Relaxed crystal structures

TaW6 (R-3m), relaxed in r2SCAN+D4:
{"group": "R-3m", "cell": {"a": 4.494, "c": 19.273}, "sites": [["Ta", "3a", 0, 0, 0], ["W", "6c", 0, 0, 0.1439], ["W", "6c", 0, 0, 0.2846], ["W", "6c", 0, 0, 0.4284]]}

W6Mo (R-3m), relaxed in r2SCAN+D4:
{"group": "R-3m", "cell": {"a": 4.471, "c": 19.164}, "sites": [["Mo", "3a", 0, 0, 0], ["W", "6c", 0, 0, 0.1429], ["W", "6c", 0, 0, 0.2857], ["W", "6c", 0, 0, 0.4287]]}

WMo6 (R-3m), relaxed in r2SCAN+D4:
{"group": "R-3m", "cell": {"a": 4.453, "c": 19.054}, "sites": [["W", "3a", 0, 0, 0], ["Mo", "6c", 0, 0, 0.1428], ["Mo", "6c", 0, 0, 0.2857], ["Mo", "6c", 0, 0, 0.4286]]}

Bi2CdS4 (R-3m), relaxed in r2SCAN+D4:
{"group": "R-3m", "cell": {"a": 3.986, "c": 37.44}, "sites": [["Cd", "3a", 0, 0, 0], ["Bi", "6c", 0, 0, 0.4233], ["S", "6c", 0, 0, 0.294], ["S", "6c", 0, 0, 0.1282]]}

Bi2CdSe4 (R-3m), relaxed in r2SCAN+D4:
{"group": "R-3m", "cell": {"a": 4.126, "c": 39.053}, "sites": [["Cd", "3a", 0, 0, 0], ["Bi", "6c", 0, 0, 0.4232], ["Se", "6c", 0, 0, 0.2939], ["Se", "6c", 0, 0, 0.1295]]}

Bi2CdSe2S2 (R-3m), relaxed in r2SCAN+D4:
{"group": "R-3m", "cell": {"a": 4.041, "c": 38.402}, "sites": [["Cd", "3a", 0, 0, 0], ["Bi", "6c", 0, 0, 0.4198], ["S", "6c", 0, 0, 0.2956], ["Se", "6c", 0, 0, 0.1279]]}

Ge3Se2I2 (R-3m), relaxed in r2SCAN+rVV10:
{"group": "R-3m", "cell": {"a": 4.057, "c": 40.128}, "sites": [["Ge", "3a", 0, 0, 0], ["Ge", "6c", 0, 0, 0.4116], ["Se", "6c", 0, 0, 0.2938], ["I", "6c", 0, 0, 0.1241]]}

Bi2HgSe2S2 (R-3m), relaxed in r2SCAN+D4:
{"group": "R-3m", "cell": {"a": 4.07, "c": 38.088}, "sites": [["Hg", "3a", 0, 0, 0], ["Bi", "6c", 0, 0, 0.42], ["S", "6c", 0, 0, 0.2945], ["Se", "6c", 0, 0, 0.1281]]}

CdSb2Se2S2 (R-3m), relaxed in r2SCAN+rVV10:
{"group": "R-3m", "cell": {"a": 3.969, "c": 37.699}, "sites": [["Cd", "3a", 0, 0, 0], ["Sb", "6c", 0, 0, 0.4201], ["S", "6c", 0, 0, 0.2941], ["Se", "6c", 0, 0, 0.1279]]}

CdSb2Se2S2 (R-3m), relaxed in r2SCAN+D4:
{"group": "R-3m", "cell": {"a": 3.97, "c": 37.895}, "sites": [["Cd", "3a", 0, 0, 0], ["Sb", "6c", 0, 0, 0.4197], ["S", "6c", 0, 0, 0.2943], ["Se", "6c", 0, 0, 0.1272]]}

CdSb2Se2S2 (C2/m), relaxed in r2SCAN+D4:
{"group": "C2/m", "cell": {"a": 13.018, "b": 3.949, "c": 15.801, "beta": 113.97}, "sites": [["Sb", "4i", 0.2269, 0, 0.3777], ["Sb", "4i", 0.3461, 0, 0.1246], ["Cd", "2a", 0, 0, 0], ["Cd", "2c", 0, 0, 0.5], ["Se", "4i", 0.0043, 0, 0.1723], ["Se", "4i", 0.1725, 0, 0.6792], ["S", "4i", 0.3389, 0, 0.9657], ["S", "4i", 0.3798, 0, 0.536]]}

CdSb2Se2S2 (Pnma), relaxed in r2SCAN+D4:
{"group": "Pnma", "cell": {"a": 12.236, "b": 3.977, "c": 14.709}, "sites": [["Cd", "4c", 0.3224, 0.25, 0.3317], ["Sb", "4c", 0.1296, 0.25, 0.0598], ["Sb", "4c", 0.0687, 0.75, 0.3836], ["S", "4c", 0.2024, 0.75, 0.2627], ["Se", "4c", 0.4418, 0.25, 0.1718], ["Se", "4c", 0.2311, 0.25, 0.5036], ["S", "4c", 0.4578, 0.75, 0.4077]]}
